Relaxed structures from a DFT study of Pt on Ag's site in Ag (Fm-3m)

They can include metastable forms and reference structures, such as a clean host or a free molecule. Learned potentials proposed many of the starting structures, and made any amorphous part.

A periodic cell (Ag215Pt), relaxed in r2SCAN:
216
Lattice="0 12.314 12.314 12.314 0 12.314 12.314 12.314 0" pbc="T T T"
Pt 0 0 0
Ag 2.036 2.036 0
Ag 4.096 4.096 0
Ag 6.157 6.157 0
Ag 8.218 8.218 0
Ag 10.278 10.278 0
Ag 2.036 0 2.036
Ag 0 2.036 2.036
Ag 12.314 10.278 2.036
Ag 10.278 12.314 2.036
Ag 6.156 4.104 2.052
Ag 4.104 6.156 2.052
Ag 8.21 6.158 2.052
Ag 6.158 8.21 2.052
Ag 4.096 0 4.096
Ag 6.156 2.052 4.104
Ag 0 4.096 4.096
Ag 4.103 4.103 4.103
Ag 8.209 4.105 4.105
Ag 2.052 6.156 4.104
Ag 6.157 6.157 4.104
Ag 10.262 6.158 4.104
Ag 4.105 8.209 4.105
Ag 8.211 8.211 4.103
Ag 12.314 8.218 4.096
Ag 6.158 10.262 4.104
Ag 10.265 10.265 4.101
Ag 14.363 10.265 4.101
Ag 8.218 12.314 4.096
Ag 12.314 12.314 4.115
Ag 10.265 14.363 4.101
Ag 14.363 14.363 4.101
Ag 6.157 0 6.157
Ag 4.104 2.052 6.156
Ag 8.21 2.052 6.158
Ag 2.052 4.104 6.156
Ag 6.157 4.104 6.157
Ag 10.262 4.104 6.158
Ag 0 6.157 6.157
Ag 4.104 6.157 6.157
Ag 8.21 6.157 6.157
Ag 12.314 6.157 6.157
Ag 2.052 8.21 6.158
Ag 6.157 8.21 6.157
Ag 10.262 8.21 6.156
Ag 14.366 8.21 6.156
Ag 4.104 10.262 6.158
Ag 8.21 10.262 6.156
Ag 12.314 10.261 6.158
Ag 16.418 10.262 6.156
Ag 6.157 12.314 6.157
Ag 10.261 12.314 6.158
Ag 14.367 12.314 6.158
Ag 8.21 14.366 6.156
Ag 12.314 14.367 6.158
Ag 10.262 16.418 6.156
Ag 8.218 0 8.218
Ag 6.158 2.052 8.21
Ag 4.105 4.105 8.209
Ag 8.211 4.103 8.211
Ag 12.314 4.096 8.218
Ag 2.052 6.158 8.21
Ag 6.157 6.157 8.21
Ag 10.262 6.156 8.21
Ag 14.366 6.156 8.21
Ag 0 8.218 8.218
Ag 4.103 8.211 8.211
Ag 8.209 8.209 8.209
Ag 12.314 8.209 8.209
Ag 16.419 8.209 8.209
Ag 6.156 10.262 8.21
Ag 10.262 10.262 8.209
Ag 14.366 10.262 8.209
Ag 18.472 10.262 8.21
Ag 4.096 12.314 8.218
Ag 8.209 12.314 8.209
Ag 12.314 12.314 8.21
Ag 16.419 12.314 8.209
Ag 6.156 14.366 8.21
Ag 10.262 14.366 8.209
Ag 14.366 14.366 8.209
Ag 8.209 16.419 8.209
Ag 12.314 16.419 8.209
Ag 10.262 18.472 8.21
Ag 10.278 0 10.278
Ag 12.314 2.036 10.278
Ag 6.158 4.104 10.262
Ag 10.265 4.101 10.265
Ag 14.363 4.101 10.265
Ag 4.104 6.158 10.262
Ag 8.21 6.156 10.262
Ag 12.314 6.158 10.261
Ag 16.418 6.156 10.262
Ag 6.156 8.21 10.262
Ag 10.262 8.209 10.262
Ag 14.366 8.209 10.262
Ag 18.472 8.21 10.262
Ag 0 10.278 10.278
Ag 4.101 10.265 10.265
Ag 8.209 10.262 10.262
Ag 12.314 10.262 10.262
Ag 16.419 10.262 10.262
Ag 20.527 10.265 10.265
Ag 2.036 12.314 10.278
Ag 6.158 12.314 10.261
Ag 10.262 12.314 10.262
Ag 14.366 12.314 10.262
Ag 18.47 12.314 10.261
Ag 4.101 14.363 10.265
Ag 8.209 14.366 10.262
Ag 12.314 14.366 10.262
Ag 16.419 14.366 10.262
Ag 20.527 14.363 10.265
Ag 6.156 16.418 10.262
Ag 10.262 16.419 10.262
Ag 14.366 16.419 10.262
Ag 8.21 18.472 10.262
Ag 12.314 18.47 10.261
Ag 10.265 20.527 10.265
Ag 14.363 20.527 10.265
Ag 10.278 2.036 12.314
Ag 8.218 4.096 12.314
Ag 12.314 4.115 12.314
Ag 6.157 6.157 12.314
Ag 10.261 6.158 12.314
Ag 14.367 6.158 12.314
Ag 4.096 8.218 12.314
Ag 8.209 8.209 12.314
Ag 12.314 8.21 12.314
Ag 16.419 8.209 12.314
Ag 2.036 10.278 12.314
Ag 6.158 10.261 12.314
Ag 10.262 10.262 12.314
Ag 14.366 10.262 12.314
Ag 18.47 10.261 12.314
Ag 4.115 12.314 12.314
Ag 8.21 12.314 12.314
Ag 12.314 12.314 12.314
Ag 16.418 12.314 12.314
Ag 20.513 12.314 12.314
Ag 6.158 14.367 12.314
Ag 10.262 14.366 12.314
Ag 14.366 14.366 12.314
Ag 18.47 14.367 12.314
Ag 8.209 16.419 12.314
Ag 12.314 16.418 12.314
Ag 16.419 16.419 12.314
Ag 10.261 18.47 12.314
Ag 14.367 18.47 12.314
Ag 12.314 20.513 12.314
Ag 10.265 4.101 14.363
Ag 14.363 4.101 14.363
Ag 8.21 6.156 14.366
Ag 12.314 6.158 14.367
Ag 6.156 8.21 14.366
Ag 10.262 8.209 14.366
Ag 14.366 8.209 14.366
Ag 4.101 10.265 14.363
Ag 8.209 10.262 14.366
Ag 12.314 10.262 14.366
Ag 16.419 10.262 14.366
Ag 20.527 10.265 14.363
Ag 6.158 12.314 14.367
Ag 10.262 12.314 14.366
Ag 14.366 12.314 14.366
Ag 18.47 12.314 14.367
Ag 4.101 14.363 14.363
Ag 8.209 14.366 14.366
Ag 12.314 14.366 14.366
Ag 16.419 14.366 14.366
Ag 20.527 14.363 14.363
Ag 10.262 16.419 14.366
Ag 14.366 16.419 14.366
Ag 18.472 16.418 14.366
Ag 12.314 18.47 14.367
Ag 16.418 18.472 14.366
Ag 10.265 20.527 14.363
Ag 14.363 20.527 14.363
Ag 10.262 6.156 16.418
Ag 8.209 8.209 16.419
Ag 12.314 8.209 16.419
Ag 6.156 10.262 16.418
Ag 10.262 10.262 16.419
Ag 14.366 10.262 16.419
Ag 8.209 12.314 16.419
Ag 12.314 12.314 16.418
Ag 16.419 12.314 16.419
Ag 10.262 14.366 16.419
Ag 14.366 14.366 16.419
Ag 18.472 14.366 16.418
Ag 12.314 16.419 16.419
Ag 16.419 16.419 16.419
Ag 20.525 16.417 16.417
Ag 14.366 18.472 16.418
Ag 18.471 18.471 16.418
Ag 16.417 20.525 16.417
Ag 10.262 8.21 18.472
Ag 8.21 10.262 18.472
Ag 12.314 10.261 18.47
Ag 10.261 12.314 18.47
Ag 14.367 12.314 18.47
Ag 12.314 14.367 18.47
Ag 16.418 14.366 18.472
Ag 14.366 16.418 18.472
Ag 18.471 16.418 18.471
Ag 16.418 18.471 18.471
Ag 20.524 18.471 18.471
Ag 18.471 20.524 18.471
Ag 10.265 10.265 20.527
Ag 14.363 10.265 20.527
Ag 12.314 12.314 20.513
Ag 10.265 14.363 20.527
Ag 14.363 14.363 20.527
Ag 16.417 16.417 20.525
Ag 18.471 18.471 20.524
Ag 20.525 20.525 20.525
